Relaxed structures from a DFT study of interstitial H in amorphous In-Ga-Zn oxide (In:Ga:Zn = 1:2:1)

They can include metastable forms and reference structures, such as a clean host or a free molecule. Learned potentials proposed many of the starting structures, and made any amorphous part.

A periodic cell (Ga36HIn18O99Zn18, charge +1), relaxed in r2SCAN:
172
Lattice="12.9681 0 0 0 12.9681 0 0 0 12.9681" pbc="T T T"
O 12.896 1.582 0.061
Ga 5.821 10.713 0.09
Ga 1.189 6.285 0.223
O 2.679 7.522 0.237
Ga 11.435 8.478 0.174
O 12.724 4.926 0.42
O 11.674 10.33 0.438
H 4.809 2.636 0.543
O 5.187 5.186 0.492
O 2.175 12.794 0.505
Zn 2.474 3.421 0.688
O 6.874 9.265 0.672
O 0.004 7.686 0.849
O 9.707 8.292 0.826
Ga 8.654 9.864 0.789
In 10.984 1.558 0.88
O 4.036 2.21 0.94
O 7.622 3.612 1.141
O 7.222 11.756 1.112
O 4.702 11.903 1.05
Ga 9.189 6.541 1.198
O 2.225 5.194 1.338
Zn 3.776 6.387 1.403
O 1.835 10.149 1.351
Ga 0.882 0.774 1.475
O 9.087 1.105 1.559
Ga 6.54 5.026 1.723
O 7.471 6.578 1.787
Ga 12.953 4.086 2.038
O 11.925 12.864 1.982
Ga 0.828 8.832 2.069
O 1.233 2.564 2.155
Zn 6.363 8.159 2.214
O 11.404 3.073 2.276
O 10.407 5.868 2.347
O 9.492 10.726 2.281
Ga 11.346 11.081 2.283
Ga 6.043 12.557 2.315
Ga 7.955 2.248 2.392
In 2.929 11.608 2.406
O 6.361 1.414 2.459
O 4.608 7.517 2.738
Zn 4.544 1.938 2.882
O 12.269 9.532 2.909
O 1.258 12.738 3.011
O 4.289 0.057 3.348
O 1.754 7.843 3.305
O 6.177 4.657 3.463
O 0.49 4.711 3.733
O 8.782 3.043 3.826
O 3.612 3.275 3.817
O 7.3 8.776 3.806
Ga 12.604 0.11 3.932
Ga 10.641 2.856 3.944
Ga 3.464 8.42 3.851
O 3.615 10.296 3.932
O 6.687 11.737 3.854
Ga 10.614 6.104 4.1
In 8.392 10.597 4.107
In 1.649 2.979 4.264
Zn 0.68 6.608 4.286
O 11.559 11.525 4.351
O 11.166 1.208 4.49
Ga 4.81 4.319 4.681
O 11.814 7.356 4.738
Ga 11.638 9.419 4.659
O 11.007 4.405 4.935
O 0.833 1.224 5.07
In 7.719 4.336 5.087
O 9.054 6.372 5.11
Ga 7.595 7.619 5.143
O 9.841 9.36 5.104
In 5.102 12.216 5.073
O 5.997 3.176 5.555
O 3.305 8.265 5.716
Zn 10.443 12.731 5.746
O 6.714 6.128 5.84
Zn 3.002 10.174 5.895
O 4.037 5.285 6.048
O 1.568 11.457 6.041
Ga 1.916 0.315 6.201
O 12.646 9.435 6.237
O 8.737 11.486 6.154
O 1.533 3.595 6.313
In 12.609 4.5 6.314
O 0.822 6.354 6.269
O 3.704 0.24 6.441
O 6.123 0.377 6.662
O 9.356 1.189 6.663
Zn 2.72 6.707 6.66
O 7.601 8.677 6.685
O 4.869 10.705 6.66
O 8.787 4.117 6.941
Ga 9.162 9.708 6.872
Ga 0.083 11.041 7.033
In 12.3 7.587 7.12
Ga 5.453 5.841 7.155
In 9.335 6.225 7.25
O 11.565 12.039 7.271
In 5.512 2.4 7.368
Ga 9.966 2.699 7.376
O 11.824 2.808 7.389
Zn 5.845 9.177 7.392
In 7.986 -0.001 7.638
O 11.389 5.662 7.648
O 10.226 8.14 7.634
Ga 4.926 12.248 7.768
O 1.173 0.628 7.899
Ga 2.456 3.923 7.855
O 5.183 7.409 8.026
O 5.948 4.445 8.184
O 3.692 2.623 8.353
O 2.671 5.684 8.405
Ga 0.073 2 8.531
O 9.169 10.33 8.663
O 0.94 10.93 8.74
O 6.988 1.941 8.819
Zn 10.586 11.755 8.861
O 6.479 12.104 8.932
In 7.687 3.968 9.145
O 12.717 8.218 9.141
O 3.724 11.912 9.13
O 9.687 3.067 9.229
O 1.197 3.35 9.162
Ga 1.963 12.44 9.157
Zn 10.703 4.773 9.33
O 8.911 5.767 9.294
O 5.915 9.498 9.47
O 9.206 12.936 9.491
In 10.338 8.671 9.731
Ga 5.395 7.769 9.838
Ga 0.252 9.819 10.036
O 12.176 1.462 10.089
Ga 2.922 5.978 10.208
In 7.748 10.393 10.255
O 11.421 10.474 10.25
In 3.244 2.464 10.426
O 3.631 7.67 10.448
Zn 4.759 10.869 10.363
In 6.497 0.683 10.452
Zn 12.701 6.802 10.523
O 1.982 0.626 10.556
In 10.078 1.515 10.602
O 8.516 8.483 10.64
O 11.919 4.979 10.707
O 4.022 4.6 10.789
O 6.298 6.641 10.938
Zn 0.596 4.045 11.025
Zn 8.294 6.641 11.084
O 7.074 4.045 11.215
O 1.367 6.017 11.246
O 4.714 1.247 11.306
Ga 0.376 0.82 11.435
O 11.364 7.853 11.432
O 1.474 9.625 11.371
O 6.452 11.606 11.468
Ga 5.572 5.097 11.64
O 12.952 11.99 11.63
O 7.974 1.488 11.727
O 1.888 2.986 11.887
Ga 3.01 8.72 11.909
Ga 11.166 11.378 11.941
O 4.356 9.968 12.025
O 10.492 0.144 12.213
O 9.16 10.835 12.187
O 10.122 2.99 12.281
Ga 8.293 3.356 12.416
Zn 11.008 4.809 12.468
O 9.197 5.606 12.531
Zn 3.878 0.422 12.827
Zn 1.224 11.088 12.771
In 8.494 12.802 12.93

A periodic cell (Ga36HIn18O99Zn18, charge +1), relaxed in HSE06:
172
Lattice="12.9681 0 0 0 12.9681 0 0 0 12.9681" pbc="T T T"
O 12.891 1.567 0.052
Ga 5.821 10.715 0.085
Ga 1.189 6.291 0.223
O 2.676 7.527 0.214
Ga 11.435 8.488 0.175
O 12.722 4.933 0.425
O 5.208 5.197 0.484
O 11.655 10.338 0.451
O 2.179 12.797 0.496
H 4.818 2.642 0.554
Zn 2.479 3.425 0.68
O 6.877 9.285 0.696
O 0.002 7.697 0.847
O 9.714 8.304 0.84
Ga 8.659 9.867 0.801
In 10.987 1.554 0.876
O 4.051 2.214 0.947
O 7.607 3.592 1.137
O 7.209 11.78 1.096
O 4.7 11.893 1.058
Ga 9.192 6.555 1.212
O 2.235 5.201 1.317
Zn 3.783 6.399 1.376
O 1.817 10.158 1.361
Ga 0.894 0.782 1.462
O 9.083 1.127 1.534
Ga 6.548 5.021 1.724
O 7.472 6.572 1.794
Ga 12.955 4.08 2.03
O 11.905 12.872 1.988
O 1.237 2.566 2.146
Ga 0.811 8.842 2.075
Zn 6.364 8.154 2.231
O 11.405 3.068 2.267
O 9.476 10.734 2.299
Ga 11.331 11.09 2.298
Ga 6.042 12.546 2.322
Ga 7.953 2.245 2.403
O 10.386 5.881 2.377
In 2.921 11.602 2.412
O 6.37 1.399 2.502
O 4.598 7.518 2.732
Zn 4.542 1.924 2.888
O 12.256 9.544 2.919
O 1.246 12.735 2.985
O 1.733 7.839 3.297
O 4.292 0.037 3.355
O 6.179 4.628 3.458
O 0.504 4.705 3.713
O 8.788 3.052 3.827
O 3.616 3.25 3.849
Ga 3.443 8.407 3.84
O 7.318 8.764 3.818
Ga 12.602 0.122 3.917
Ga 10.649 2.868 3.938
O 3.581 10.275 3.908
O 6.687 11.727 3.86
Ga 10.613 6.108 4.121
In 8.383 10.585 4.121
In 1.65 2.994 4.263
Zn 0.667 6.601 4.287
O 11.56 11.543 4.349
O 11.185 1.231 4.499
Ga 4.815 4.314 4.681
O 11.809 7.363 4.746
Ga 11.632 9.417 4.665
O 11.035 4.409 4.931
O 0.868 1.224 5.041
In 7.715 4.322 5.098
O 9.068 6.38 5.149
O 9.842 9.378 5.12
In 5.136 12.266 5.086
Ga 7.608 7.613 5.156
O 5.997 3.186 5.577
O 3.289 8.26 5.702
Zn 10.451 12.737 5.748
O 6.713 6.118 5.811
Zn 3.02 10.181 5.866
O 4.049 5.29 6.041
O 1.567 11.455 6.049
Ga 1.915 0.307 6.191
O 12.63 9.438 6.244
O 8.72 11.482 6.165
O 1.521 3.609 6.314
In 12.604 4.501 6.335
O 0.805 6.355 6.275
O 3.701 0.23 6.44
O 4.881 10.724 6.64
O 6.116 0.405 6.675
O 9.345 1.183 6.668
Zn 2.714 6.698 6.654
O 7.599 8.678 6.685
O 8.804 4.116 6.93
Ga 9.154 9.706 6.883
Ga 0.082 11.04 7.032
Ga 5.466 5.842 7.139
In 12.3 7.594 7.124
In 9.359 6.213 7.264
O 11.564 12.033 7.271
In 5.52 2.428 7.392
Ga 9.958 2.689 7.378
O 11.814 2.811 7.401
Zn 5.842 9.184 7.385
In 7.976 12.964 7.633
O 11.398 5.666 7.657
O 10.225 8.134 7.652
Ga 4.908 12.255 7.762
O 1.172 0.63 7.886
Ga 2.442 3.917 7.862
O 5.193 7.405 8.013
O 5.978 4.46 8.177
O 3.697 2.64 8.365
O 2.668 5.672 8.41
Ga 0.067 1.99 8.53
O 9.16 10.327 8.674
O 0.926 10.938 8.742
O 6.971 1.956 8.842
Zn 10.579 11.755 8.859
O 6.46 12.121 8.921
O 12.72 8.223 9.135
O 3.713 11.902 9.122
Ga 1.959 12.44 9.145
O 9.678 3.057 9.228
O 1.182 3.343 9.155
In 7.69 3.967 9.162
Zn 10.704 4.755 9.333
O 8.912 5.751 9.287
O 5.927 9.485 9.464
O 9.205 12.953 9.47
In 10.349 8.684 9.733
Ga 5.4 7.756 9.821
Ga 0.249 9.821 10.034
O 12.167 1.446 10.082
Ga 2.929 5.971 10.208
In 7.748 10.364 10.264
O 11.42 10.483 10.252
Zn 4.768 10.858 10.348
In 6.486 0.667 10.444
In 3.247 2.453 10.43
O 3.645 7.66 10.442
O 1.963 0.634 10.535
Zn 12.7 6.806 10.526
In 10.077 1.506 10.594
O 8.539 8.483 10.641
O 11.916 4.983 10.71
O 4.035 4.601 10.788
O 6.306 6.633 10.919
Zn 0.607 4.057 11.014
Zn 8.304 6.639 11.088
O 7.087 4.044 11.225
O 1.371 6.019 11.24
O 4.707 1.229 11.294
Ga 0.364 0.804 11.426
O 11.388 7.894 11.426
O 1.489 9.633 11.351
O 6.46 11.582 11.451
Ga 5.582 5.1 11.637
O 12.948 11.982 11.637
O 7.95 1.452 11.728
O 1.902 2.994 11.875
Ga 3.017 8.719 11.891
Ga 11.167 11.376 11.949
O 4.359 9.968 12.017
O 10.487 0.144 12.205
O 9.158 10.839 12.202
O 10.095 2.975 12.268
Ga 8.261 3.278 12.419
Zn 10.996 4.8 12.467
O 9.226 5.655 12.545
Zn 3.894 0.421 12.845
Zn 1.245 11.087 12.762
In 8.505 12.795 12.937

A periodic cell (Ga36HIn18O99Zn18, charge -1), relaxed in r2SCAN:
172
Lattice="12.9681 0 0 0 12.9681 0 0 0 12.9681" pbc="T T T"
In 8.445 12.776 0.039
Ga 5.747 10.489 0.076
O 0.072 1.342 0.155
Ga 1.136 6.349 0.237
O 2.643 7.572 0.215
Ga 11.356 8.422 0.162
O 2.538 12.577 0.338
O 12.672 4.992 0.427
O 11.608 10.269 0.423
Zn 2.449 3.628 0.539
O 5.189 5.225 0.562
O 6.878 9.054 0.56
H 5.562 0.343 0.789
Ga 8.549 9.875 0.819
O 12.893 7.705 0.896
O 9.652 8.3 0.859
In 11.117 1.367 1.049
O 3.325 1.995 0.974
O 7.26 11.544 1.125
O 7.564 3.563 1.216
Ga 1.582 1.057 1.266
O 2.207 5.287 1.333
Ga 9.143 6.559 1.273
O 1.663 10.161 1.348
Zn 3.766 6.455 1.373
O 9.045 1.136 1.572
O 4.811 10.863 1.608
Ga 6.517 5.007 1.813
Ga 12.834 4.142 2.04
O 7.464 6.553 1.976
Ga 0.744 8.854 2.123
O 1.084 2.717 2.181
O 11.256 3.132 2.184
Zn 6.307 8.198 2.247
Ga 11.224 10.937 2.155
Ga 5.885 12.257 2.284
O 11.622 12.687 2.313
O 10.415 5.926 2.397
O 9.417 10.607 2.376
In 2.924 11.488 2.405
Zn 4.416 1.921 2.513
Ga 7.92 2.223 2.493
O 1.313 12.857 2.676
O 4.581 7.472 2.775
O 6.304 1.59 2.98
O 12.221 9.63 3.042
O 4.308 0.038 3.23
O 1.657 7.756 3.274
O 6.174 4.618 3.559
O 0.376 4.756 3.747
Ga 12.827 0.144 3.828
O 3.636 3.177 3.792
Ga 10.668 2.929 3.924
O 8.805 3.017 3.909
Ga 3.364 8.329 3.858
O 7.194 8.824 3.902
O 3.236 10.14 3.936
O 6.791 12.037 3.9
In 1.637 3.058 4.205
Ga 10.562 6.121 4.156
In 8.281 10.667 4.217
Zn 0.626 6.592 4.339
O 11.488 1.427 4.495
Ga 4.795 4.178 4.721
In 5.652 0.629 4.825
O 11.77 7.361 4.81
Ga 11.638 9.316 4.761
O 1.149 1.179 4.926
O 10.959 4.446 4.973
O 12.202 11.78 4.992
In 7.693 4.287 5.142
O 8.993 6.379 5.138
Ga 7.499 7.57 5.149
O 9.861 9.474 5.139
O 5.966 2.958 5.59
O 3.373 8.158 5.719
O 6.628 6.06 5.828
Zn 10.975 0.188 5.944
Zn 3.279 10.212 5.871
O 4.011 5.107 6.131
Ga 2.19 0.383 6.153
O 1.881 11.533 6.243
O 3.998 0.519 6.343
O 1.489 3.634 6.264
O 0.802 6.357 6.317
O 12.668 9.46 6.298
O 8.501 11.318 6.278
In 12.562 4.498 6.351
O 9.434 1.175 6.668
Zn 2.717 6.695 6.692
O 4.996 10.589 6.709
Ga 0.106 11.238 6.713
O 6.364 0.479 6.773
O 7.695 8.429 6.809
Ga 9.142 9.663 6.925
O 8.756 4.134 6.984
Ga 5.407 5.808 7.186
In 12.337 7.613 7.208
In 9.252 6.31 7.29
Ga 9.926 2.723 7.429
O 11.794 2.764 7.376
Zn 5.921 9.121 7.448
In 5.514 2.414 7.547
Ga 5.069 12.211 7.538
O 11.748 12.278 7.521
O 11.335 5.681 7.654
O 10.269 8.163 7.67
In 8.158 12.847 7.699
O 1.329 0.753 7.811
Ga 2.427 3.947 7.802
O 5.211 7.363 8.076
O 5.986 4.441 8.213
O 3.657 2.699 8.391
O 2.667 5.688 8.426
Ga 0.082 1.953 8.502
O 9.205 10.345 8.712
O 0.956 10.984 8.681
O 7.031 1.991 8.934
Zn 10.674 11.735 8.936
O 6.573 12.064 8.945
O 3.84 12.046 8.976
Ga 2.03 12.443 9.017
O 1.11 3.41 9.07
O 12.727 8.238 9.196
O 9.696 3.083 9.274
In 7.693 3.992 9.259
Zn 10.67 4.817 9.329
O 8.881 5.8 9.332
O 5.942 9.463 9.509
O 9.294 12.948 9.558
In 10.33 8.671 9.764
Ga 5.404 7.749 9.886
Ga 0.282 9.915 9.973
O 12.2 1.496 10.116
Ga 2.912 5.955 10.235
Zn 4.769 10.931 10.248
In 7.741 10.407 10.292
O 11.42 10.437 10.293
In 3.183 2.442 10.427
O 3.628 7.64 10.443
O 1.962 0.607 10.467
In 6.505 0.638 10.453
Zn 12.697 6.831 10.556
O 8.493 8.48 10.637
In 10.111 1.535 10.684
O 11.861 5.017 10.722
Zn 0.515 4.057 10.904
O 3.994 4.594 10.878
O 6.288 6.6 10.982
O 4.742 1.339 11.197
Zn 8.281 6.668 11.176
O 7.082 4.03 11.318
O 1.345 6.023 11.258
O 1.438 9.604 11.344
Ga 0.395 0.767 11.416
O 11.277 7.769 11.448
O 6.392 11.573 11.52
O 12.944 11.943 11.61
Ga 5.565 5.062 11.716
O 7.963 1.429 11.773
O 1.762 3.006 11.811
Ga 2.975 8.728 11.851
O 4.311 9.977 11.887
Ga 11.157 11.37 11.951
O 9.149 10.837 12.198
O 10.505 0.134 12.32
O 10.097 2.981 12.312
Ga 8.259 3.237 12.508
Zn 10.951 4.799 12.488
O 9.167 5.645 12.612
Zn 1.346 11.125 12.7
Zn 4.178 0.54 12.852

A periodic cell (Ga36HIn18O99Zn18, charge -1), relaxed in HSE06:
172
Lattice="12.9681 0 0 0 12.9681 0 0 0 12.9681" pbc="T T T"
In 8.453 12.777 0.047
Ga 5.751 10.484 0.07
O 0.074 1.349 0.152
Ga 1.133 6.352 0.235
O 2.636 7.576 0.197
Ga 11.354 8.434 0.163
O 2.534 12.586 0.339
O 12.669 4.999 0.43
O 11.595 10.278 0.436
Zn 2.462 3.625 0.533
O 5.204 5.234 0.558
O 6.882 9.07 0.586
H 5.592 0.377 0.806
Ga 8.552 9.887 0.83
O 12.891 7.715 0.892
O 9.66 8.315 0.875
O 3.333 1.996 0.993
In 11.126 1.353 1.055
O 7.261 11.558 1.12
O 7.549 3.542 1.212
Ga 1.586 1.06 1.266
O 2.212 5.291 1.311
Ga 9.145 6.576 1.277
Zn 3.766 6.465 1.356
O 1.645 10.174 1.366
O 9.049 1.151 1.559
O 4.799 10.898 1.576
Ga 6.524 4.999 1.811
Ga 12.848 4.134 2.03
O 7.463 6.544 1.966
Ga 0.73 8.861 2.127
O 1.095 2.717 2.181
O 11.272 3.12 2.176
Ga 11.215 10.94 2.168
Zn 6.312 8.182 2.265
Ga 5.887 12.253 2.283
O 11.626 12.688 2.313
O 10.391 5.928 2.413
O 9.409 10.617 2.393
In 2.921 11.491 2.403
Zn 4.422 1.913 2.54
Ga 7.922 2.22 2.503
O 1.32 12.866 2.678
O 4.566 7.484 2.769
O 6.321 1.58 3.021
O 12.207 9.633 3.051
O 4.318 0.03 3.238
O 1.642 7.77 3.278
O 6.182 4.607 3.556
O 0.398 4.754 3.725
Ga 12.837 0.156 3.828
O 3.636 3.185 3.803
Ga 10.68 2.937 3.915
O 8.816 3.033 3.903
Ga 3.351 8.335 3.854
O 7.216 8.805 3.912
O 3.247 10.146 3.923
O 6.783 12.009 3.901
In 1.643 3.069 4.203
Ga 10.564 6.112 4.164
In 8.273 10.65 4.228
Zn 0.622 6.585 4.338
O 11.495 1.437 4.488
Ga 4.802 4.184 4.718
In 5.654 0.587 4.832
O 11.768 7.354 4.804
Ga 11.622 9.285 4.759
O 1.169 1.194 4.92
O 10.995 4.446 4.966
O 12.213 11.803 4.988
In 7.686 4.267 5.151
O 9.02 6.388 5.172
Ga 7.527 7.565 5.167
O 9.858 9.48 5.155
O 5.964 2.977 5.607
O 3.343 8.161 5.709
O 6.653 6.052 5.818
Zn 10.98 0.196 5.938
Zn 3.272 10.212 5.862
O 4.032 5.135 6.113
Ga 2.185 0.378 6.151
O 1.869 11.533 6.246
O 3.993 0.501 6.337
O 1.487 3.658 6.262
O 0.783 6.363 6.325
O 12.643 9.459 6.295
O 8.487 11.308 6.282
In 12.561 4.497 6.374
O 9.426 1.163 6.672
Zn 2.712 6.682 6.684
O 4.983 10.597 6.716
Ga 0.094 11.237 6.692
O 6.351 0.489 6.78
O 7.685 8.444 6.808
Ga 9.134 9.657 6.934
O 8.777 4.126 6.964
Ga 5.427 5.808 7.171
In 12.337 7.621 7.218
In 9.286 6.282 7.298
Ga 9.919 2.707 7.429
O 11.786 2.76 7.384
Zn 5.913 9.125 7.444
Ga 5.053 12.216 7.542
O 11.745 12.27 7.511
In 5.514 2.431 7.551
O 11.348 5.679 7.668
O 10.264 8.15 7.689
In 8.146 12.836 7.687
O 1.327 0.756 7.807
Ga 2.409 3.934 7.817
O 5.211 7.355 8.063
O 6.007 4.446 8.2
O 3.659 2.706 8.399
O 2.662 5.672 8.429
Ga 0.072 1.94 8.506
O 9.203 10.347 8.716
O 0.952 10.989 8.687
Zn 10.674 11.745 8.934
O 6.569 12.072 8.941
O 6.997 2.003 8.952
O 3.832 12.044 8.98
Ga 2.025 12.443 9.011
O 1.086 3.403 9.062
O 12.732 8.243 9.192
O 9.68 3.07 9.268
In 7.686 3.986 9.272
Zn 10.665 4.795 9.338
O 8.875 5.779 9.32
O 9.294 -0.001 9.533
O 5.948 9.45 9.503
In 10.337 8.691 9.767
Ga 5.401 7.738 9.869
Ga 0.283 9.917 9.971
O 12.188 1.481 10.115
Ga 2.915 5.946 10.233
Zn 4.774 10.917 10.24
In 7.736 10.392 10.286
O 11.423 10.45 10.295
In 6.495 0.626 10.446
In 3.191 2.422 10.429
O 3.632 7.629 10.435
O 1.942 0.615 10.452
Zn 12.689 6.832 10.557
O 8.511 8.491 10.638
In 10.106 1.53 10.678
O 11.858 5.018 10.725
Zn 0.527 4.068 10.898
O 4.006 4.598 10.874
O 6.29 6.598 10.967
O 4.734 1.311 11.19
Zn 8.283 6.675 11.167
O 7.084 4.03 11.324
O 1.345 6.027 11.251
O 1.454 9.618 11.329
Ga 0.385 0.757 11.416
O 11.292 7.808 11.442
O 6.402 11.549 11.506
O 12.936 11.943 11.627
Ga 5.57 5.069 11.715
O 7.941 1.398 11.773
O 1.786 3.018 11.797
Ga 2.978 8.723 11.834
O 4.322 9.959 11.881
Ga 11.154 11.372 11.96
O 9.153 10.849 12.214
O 10.503 0.142 12.318
O 10.062 2.982 12.283
Ga 8.229 3.186 12.507
Zn 10.938 4.791 12.488
O 9.187 5.69 12.614
Zn 1.353 11.124 12.703
Zn 4.184 0.548 12.872

A periodic cell (Ga36In18O99Zn18), relaxed in r2SCAN:
171
Lattice="12.9681 0 0 0 12.9681 0 0 0 12.9681" pbc="T T T"
In 8.49 12.76 0.043
O 0.006 1.414 0.137
Ga 11.381 8.37 0.115
Ga 5.772 10.69 0.092
Ga 1.171 6.301 0.231
O 2.66 7.562 0.226
O 2.183 12.587 0.262
O 11.626 10.225 0.36
O 12.689 4.963 0.46
Zn 2.477 3.549 0.619
O 5.226 5.204 0.555
O 6.81 9.224 0.69
O 9.67 8.239 0.828
Ga 8.589 9.788 0.785
O 12.923 7.678 0.858
O 3.309 1.838 0.984
In 11.096 1.366 1.05
O 4.656 11.818 1.121
O 7.61 3.56 1.214
O 7.149 11.748 1.163
Ga 1.457 1.05 1.297
O 2.256 5.255 1.325
Zn 3.8 6.427 1.346
Ga 9.196 6.488 1.28
O 1.709 10.132 1.376
O 9.072 1.092 1.601
Ga 6.544 4.986 1.808
O 7.499 6.53 1.948
Ga 12.8 4.134 2.088
Ga 0.756 8.812 2.105
Ga 11.229 10.897 2.091
O 1.101 2.731 2.19
O 11.275 3.066 2.279
Zn 6.355 8.138 2.275
O 9.394 10.628 2.294
O 11.663 12.636 2.252
O 10.465 5.88 2.414
In 2.881 11.55 2.414
Ga 5.955 12.464 2.405
Ga 7.925 2.196 2.458
Zn 4.324 1.885 2.557
O 6.284 1.418 2.713
O 4.62 7.433 2.756
O 1.298 12.881 2.764
O 12.203 9.571 2.973
O 1.689 7.771 3.286
O 4.272 0.057 3.393
O 6.202 4.542 3.545
O 3.618 3.185 3.784
O 0.386 4.749 3.784
Ga 3.411 8.314 3.827
O 3.51 10.146 3.798
Ga 12.737 0.072 3.871
O 8.757 2.943 3.926
O 7.265 8.819 3.868
Ga 10.633 2.816 3.996
O 6.772 12.02 4.013
In 1.623 3.025 4.232
Ga 10.631 6.1 4.176
In 8.324 10.67 4.187
Zn 0.65 6.607 4.352
O 11.309 1.219 4.518
Ga 4.8 4.167 4.705
O 11.807 7.366 4.831
Ga 11.703 9.497 4.759
In 5.594 0.634 4.922
O 12.124 11.583 4.925
O 1.019 1.181 4.988
O 10.963 4.375 4.991
In 7.711 4.277 5.147
O 9.045 6.37 5.139
O 9.889 9.448 5.089
Ga 7.58 7.599 5.154
O 5.941 2.875 5.549
O 3.372 8.195 5.686
O 6.693 6.081 5.817
Zn 3.314 10.249 5.77
Zn 10.688 12.852 5.895
O 4.067 5.144 6.089
O 1.86 11.526 6.126
Ga 2.147 0.389 6.16
O 8.835 11.484 6.21
O 1.548 3.603 6.291
In 12.609 4.475 6.341
O 0.848 6.328 6.32
O 12.722 9.44 6.313
O 3.952 0.54 6.422
O 9.396 1.194 6.695
Zn 2.752 6.7 6.672
O 7.67 8.598 6.729
O 4.978 10.619 6.707
O 6.344 0.461 6.829
Ga 0.143 11.202 6.77
Ga 9.204 9.694 6.879
O 8.775 4.111 6.984
Ga 5.452 5.821 7.16
In 12.342 7.589 7.151
In 9.33 6.237 7.275
Ga 9.974 2.706 7.427
O 11.829 2.771 7.393
Zn 5.896 9.139 7.434
O 11.728 12.219 7.464
In 5.51 2.415 7.56
O 10.258 8.138 7.63
Ga 5.052 12.204 7.596
O 11.384 5.653 7.659
In 8.161 12.866 7.736
O 1.318 0.711 7.836
Ga 2.435 3.929 7.859
O 5.25 7.364 8.067
O 6.039 4.429 8.151
O 2.723 5.681 8.423
Ga 0.094 1.94 8.521
O 3.683 2.697 8.463
O 9.2 10.337 8.67
O 0.982 10.97 8.668
Zn 10.689 11.714 8.919
O 7.002 1.983 8.973
O 3.846 12.027 9.035
O 6.598 12.041 8.954
O 1.115 3.398 9.094
Ga 2.039 12.441 9.061
In 7.722 3.976 9.246
O 12.732 8.204 9.161
O 9.715 3.06 9.279
Zn 10.719 4.776 9.336
O 8.928 5.781 9.329
O 5.932 9.461 9.518
O 9.316 12.914 9.585
In 10.329 8.625 9.722
Ga 5.433 7.733 9.883
Ga 0.288 9.87 9.94
O 12.226 1.467 10.13
Ga 2.945 5.949 10.238
In 7.746 10.396 10.25
O 11.413 10.384 10.259
Zn 4.761 10.888 10.287
O 1.989 0.61 10.496
In 6.518 0.625 10.488
In 3.256 2.428 10.502
Zn 12.726 6.796 10.523
O 3.665 7.636 10.465
O 8.508 8.478 10.648
In 10.146 1.515 10.689
O 11.906 4.975 10.731
Zn 0.562 4.019 10.939
O 4.043 4.587 10.867
O 6.331 6.598 10.981
Zn 8.33 6.643 11.16
O 4.75 1.229 11.337
O 7.111 4.024 11.303
O 1.374 6.002 11.255
O 1.437 9.561 11.327
O 11.276 7.711 11.409
Ga 0.417 0.728 11.453
O 6.436 11.59 11.5
O 12.904 11.917 11.548
Ga 5.604 5.062 11.712
O 7.978 1.427 11.796
O 1.823 2.997 11.856
Ga 2.999 8.726 11.87
Ga 11.136 11.34 11.901
O 4.326 9.997 11.97
O 9.118 10.808 12.217
O 10.507 0.095 12.314
O 10.131 2.946 12.337
Ga 8.295 3.245 12.495
Zn 10.994 4.763 12.48
O 9.196 5.594 12.607
Zn 1.177 11.004 12.725
Zn 3.885 0.305 12.751
